Relaxed structures: I4/mmm In(001) on Fm-3m KCl(100)

9 cells of In(001) on 5 of KCl(100), with [010] along [01-3]; the film is strained by −0.5% and −0.5% in the plane and +1.6% along its normal. The learned potential PET-MAD placed the film on the substrate, for up to three pairs of terminations. DFT then relaxed up to 6 Å on each side of the interface, with the rest of the substrate held and the rest of the film rigid, and the same atoms of each slab alone.

The interface (Cl30In45K30), relaxed in r2SCAN+rVV10:
105
Lattice="4.4126 8.8252 0 -8.8252 4.4126 0 0 0 43.2" pbc="T T F"
Cl -0.002 0.002 7.348
Cl -4.415 4.414 7.348
Cl -0.002 4.414 7.348
Cl -4.415 8.827 7.348
Cl -0.002 8.827 7.348
K -2.207 2.208 7.374
K -6.62 6.621 7.374
K -2.207 6.621 7.374
K 2.205 6.621 7.374
K -2.207 11.033 7.374
Cl -2.204 2.209 10.466
K -8.818 4.418 10.466
K -4.405 4.418 10.466
K 0.007 4.418 10.466
Cl -6.617 6.622 10.466
Cl -2.204 6.622 10.466
Cl 2.209 6.622 10.466
K -4.405 8.83 10.466
K 0.007 8.83 10.466
Cl -2.204 11.035 10.466
Cl 0 0 13.59
K -2.206 2.206 13.59
Cl -4.413 4.413 13.59
Cl 0 4.413 13.59
K -6.619 6.619 13.59
K -2.206 6.619 13.59
K 2.206 6.619 13.59
Cl -4.413 8.825 13.59
Cl 0 8.825 13.59
K -2.206 11.031 13.59
K 0 0 16.71
Cl -2.206 2.206 16.71
K -4.413 4.413 16.71
K 0 4.413 16.71
Cl -6.619 6.619 16.71
Cl -2.206 6.619 16.71
Cl 2.206 6.619 16.71
K -4.413 8.825 16.71
K 0 8.825 16.71
Cl -2.206 11.031 16.71
Cl 0.004 0.006 19.814
K -2.214 2.206 19.811
Cl -4.42 4.422 19.815
Cl -0.003 4.409 19.815
K -6.624 6.625 19.811
K -2.208 6.625 19.807
K 2.199 6.626 19.807
Cl -4.422 8.828 19.815
Cl -0.005 8.83 19.82
K -2.207 11.032 19.812
Cl -2.204 2.192 22.896
K -4.387 4.4 22.902
K -0.029 4.451 22.904
Cl -6.638 6.622 22.939
Cl -2.23 6.635 22.881
Cl 2.191 6.607 22.881
K -4.4 8.846 22.903
K -0.016 8.816 22.932
K 4.376 8.8 22.9
Cl -2.193 11.05 22.904
In -6.865 6.75 25.95
In 1.923 9.786 26.241
In -1.096 11.188 26.192
In 0.474 6.79 26.331
In -2.491 8.213 26.314
In -5.465 9.716 26.419
In -0.998 3.828 26.466
In -3.98 5.314 26.5
In -3.963 12.693 26.531
In -0.265 9.014 28.825
In -0.261 1.661 28.902
In -3.231 3.091 28.909
In -6.152 4.606 28.907
In 1.202 4.575 28.881
In -1.728 6.089 28.949
In -4.702 7.547 28.89
In 2.649 7.541 28.937
In -3.178 10.457 28.916
In -0.967 3.882 31.42
In -3.908 5.353 31.42
In -6.85 6.824 31.42
In 0.504 6.824 31.42
In -2.438 8.295 31.42
In -5.379 9.765 31.42
In 1.975 9.766 31.42
In -0.967 11.236 31.42
In -3.908 12.707 31.42
In -0.234 1.669 33.781
In -3.175 3.14 33.781
In -6.117 4.611 33.781
In 1.237 4.611 33.781
In -1.704 6.081 33.781
In -4.646 7.552 33.781
In 2.708 7.552 33.781
In -0.234 9.023 33.781
In -3.175 10.494 33.781
In -0.969 3.878 36.158
In -3.911 5.349 36.158
In -6.852 6.82 36.158
In 0.502 6.82 36.158
In -2.44 8.29 36.158
In -5.381 9.761 36.158
In 1.973 9.761 36.158
In -0.969 11.232 36.158
In -3.911 12.703 36.158

The strained slab of I4/mmm In(001) alone (In45), relaxed in r2SCAN+rVV10:
45
Lattice="4.4126 8.8252 0 -8.8252 4.4126 0 0 0 23.04" pbc="T T F"
In -1.027 3.846 6.481
In -3.966 5.318 6.483
In -6.909 6.787 6.477
In 0.444 6.787 6.478
In -2.497 8.259 6.479
In -5.438 9.731 6.48
In 1.916 9.729 6.478
In -1.026 11.203 6.477
In -3.969 12.67 6.484
In -0.269 1.653 9.028
In -3.211 3.124 9.029
In -6.152 4.596 9.028
In 1.201 4.594 9.025
In -1.74 6.069 9.031
In -4.683 7.539 9.027
In 2.67 7.536 9.03
In -0.269 9.009 9.024
In -3.21 10.479 9.029
In -0.969 3.885 11.524
In -3.91 5.356 11.524
In -6.852 6.826 11.524
In 0.502 6.826 11.524
In -2.439 8.297 11.524
In -5.381 9.768 11.524
In 1.973 9.768 11.524
In -0.969 11.239 11.524
In -3.91 12.71 11.524
In -0.235 1.671 13.884
In -3.177 3.142 13.884
In -6.119 4.613 13.884
In 1.235 4.613 13.884
In -1.706 6.084 13.884
In -4.648 7.555 13.884
In 2.706 7.555 13.884
In -0.235 9.026 13.884
In -3.177 10.497 13.884
In -0.971 3.881 16.262
In -3.913 5.351 16.262
In -6.854 6.822 16.262
In 0.5 6.822 16.262
In -2.442 8.293 16.262
In -5.383 9.764 16.262
In 1.971 9.764 16.262
In -0.971 11.235 16.262
In -3.913 12.706 16.262
